Relaxed structures from a DFT study of Al on Ga's site next to F on O's site in Ga2O3 (C2/m); on the Ga site with 6 O at 1.94 to 2.07 Å and the O site with 3 Ga at 1.84 to 1.94 Å

They can include metastable forms, forms that only their symmetry keeps from distorting, and reference structures, such as a clean host or a free molecule. Many lattices were held, and may come from another functional. Learned potentials proposed many of the starting structures, and made any amorphous part.

A supercell with the defect (1 Al, 1 F, 67 Ga and 101 O atoms, charge +1), relaxed in r2SCAN:
170
Lattice="-3.3507 -4.5598 -11.2842 -1.3888 -12.1593 5.641 -10.8679 6.0797 -5.6454" pbc="T T T"
Ga -13.512 1.522 -15.268
O -13.054 -4.558 -13.483
O -13.047 -1.519 -13.489
O -13.051 1.517 -13.493
Ga -10.179 0.004 -12.95
Ga -10.175 -3.04 -12.94
O -9.183 -1.517 -12.653
O -9.186 -4.566 -12.626
Ga -13.417 -6.071 -12.316
Ga -13.407 -3.034 -12.33
Ga -13.407 0 -12.332
O -11.511 -6.075 -11.625
O -5.387 -4.564 -11.648
O -11.512 -3.047 -11.633
O -11.512 -0.002 -11.642
O -7.43 -6.086 -10.955
O -13.582 -7.595 -10.921
O -13.58 -4.561 -10.923
O -7.446 -3.048 -10.927
O -13.569 -1.522 -10.929
Ga -5.537 -6.084 -10.252
Ga -11.671 -10.635 -10.241
Ga -11.709 -7.606 -10.239
Ga -11.701 -4.557 -10.232
Ga -5.562 -3.048 -10.242
Ga -11.677 -1.519 -10.241
Ga -11.678 1.518 -10.245
O -9.788 -7.624 -9.903
O -3.643 -6.077 -9.913
O -9.774 -4.558 -9.856
O -9.765 -1.528 -9.899
O -9.77 1.52 -9.917
Ga -8.839 -6.097 -9.804
Ga -8.754 -9.125 -9.593
Ga -8.757 -3.036 -9.6
Ga -8.777 0 -9.621
O -12.032 -12.152 -9.085
O -12.028 -9.117 -9.072
O -5.932 -7.59 -9.087
O -12.021 -6.086 -9.071
O -5.948 -4.577 -9.084
O -12.035 -3.041 -9.078
O -5.928 -1.531 -9.077
O -12.031 -0.002 -9.082
O -12.032 3.039 -9.088
O -8.3 -12.161 -7.855
F -8.345 -6.211 -7.918
O -8.345 -9.059 -7.802
O -8.317 -3.057 -7.814
O -8.3 0.009 -7.847
Ga -5.449 -13.677 -7.305
Ga -5.446 -10.635 -7.308
Ga -11.535 -9.108 -7.303
Ga -5.455 -7.602 -7.312
Ga -11.551 -6.101 -7.299
Ga -5.438 -4.56 -7.32
Ga -11.56 -3.045 -7.309
Ga -5.446 -1.523 -7.304
Ga -11.566 -0.003 -7.305
Ga -11.561 3.037 -7.313
O -4.455 -12.155 -7.011
O -10.561 -10.64 -7.012
O -4.454 -9.113 -7.009
O -10.492 -7.594 -7.018
O -4.455 -6.084 -7.013
O -10.541 -4.576 -7.039
O -4.45 -3.045 -7.011
O -10.566 -1.525 -7.007
O -10.569 1.517 -7.015
O -10.568 4.561 -7.021
Ga -8.667 -13.68 -6.691
Ga -8.661 -10.651 -6.702
Ga -2.528 -3.04 -6.696
Ga -8.661 -1.489 -6.684
Ga -8.664 1.531 -6.683
Al -8.695 -7.691 -6.585
Ga -8.711 -4.461 -6.551
O -6.856 -7.575 -6.067
O -6.784 -13.681 -5.999
O -6.791 -10.623 -6.003
O -12.888 -9.109 -6.013
O -12.893 -6.085 -6.012
O -6.816 -4.591 -6.039
O -6.782 -1.529 -5.992
O -6.778 1.521 -5.995
O -8.857 -6.125 -5.382
O -8.833 -12.154 -5.29
O -8.846 -9.071 -5.288
O -2.695 -4.557 -5.291
O -2.7 -1.522 -5.294
O -8.833 0.006 -5.281
O -8.829 3.045 -5.284
O -8.842 -3.019 -5.238
Ga -6.957 -12.167 -4.595
Ga -6.95 -9.131 -4.594
Ga -13.073 -7.601 -4.605
Ga -6.932 -6.087 -4.626
Ga -6.935 -3.02 -4.575
Ga -6.943 0.015 -4.593
Ga -6.942 3.046 -4.597
O -5.048 -15.206 -4.27
O -5.054 -12.157 -4.275
O -5.048 -9.112 -4.287
O -11.161 -7.598 -4.285
O -5.035 -6.083 -4.295
O -11.146 -4.559 -4.298
O -5.036 -3.046 -4.278
O -11.175 -1.504 -4.266
O -5.037 -0.001 -4.269
O -11.171 1.527 -4.269
Ga -4.062 -13.678 -3.981
Ga -4.059 -10.637 -3.984
Ga -10.177 -9.12 -3.968
Ga -4.039 -7.601 -3.982
Ga -10.162 -6.085 -3.998
Ga -4.034 -4.566 -3.993
Ga -4.037 -1.521 -3.993
Ga -10.171 0.011 -3.975
Ga -10.165 3.042 -3.979
Ga -10.201 -3.023 -3.942
O -7.301 -7.591 -3.464
O -7.303 -4.568 -3.461
O -7.316 -10.64 -3.441
O -7.302 -1.507 -3.435
O -7.295 1.526 -3.431
O -3.577 -13.68 -2.212
O -3.576 -10.642 -2.214
O -9.689 -9.114 -2.203
O -3.572 -7.603 -2.209
O -9.689 -6.074 -2.224
O -3.572 -4.572 -2.216
O -9.695 -3.03 -2.187
O -3.569 -1.524 -2.219
O -3.57 1.524 -2.213
Ga -6.836 -10.641 -1.665
Ga -6.832 -7.598 -1.679
Ga -6.835 -4.56 -1.673
Ga -6.84 -1.518 -1.666
O -5.84 -12.162 -1.375
O -5.837 -9.119 -1.389
O -5.837 -6.079 -1.384
O -11.961 -4.556 -1.381
O -5.838 -3.038 -1.374
Ga -3.926 -12.161 -1.055
Ga -3.926 -9.125 -1.054
Ga -3.915 -3.053 -1.076
Ga -3.914 0.004 -1.072
Ga -10.05 -7.592 -1.049
Ga -3.93 -6.086 -1.047
Ga -10.057 -4.561 -1.046
O -2.029 -9.129 -0.364
O -8.161 -7.591 -0.364
O -2.04 -6.079 -0.358
O -8.168 -4.556 -0.36
O -2.036 -3.04 -0.366
O -4.088 -10.643 0.347
O -4.092 -7.606 0.349
O -10.217 -6.073 0.349
O -4.096 -4.554 0.355
Ga -2.2 -10.641 1.036
Ga -2.212 -7.596 1.043
Ga -2.208 -4.558 1.04
O -6.423 -9.12 1.362
O -6.41 -6.072 1.381
Ga -5.426 -10.64 1.651
Ga -5.428 -7.603 1.655
O -2.553 -12.157 2.196
O -2.549 -9.122 2.198
O -2.582 -6.071 2.204
Ga -2.084 -12.159 3.971
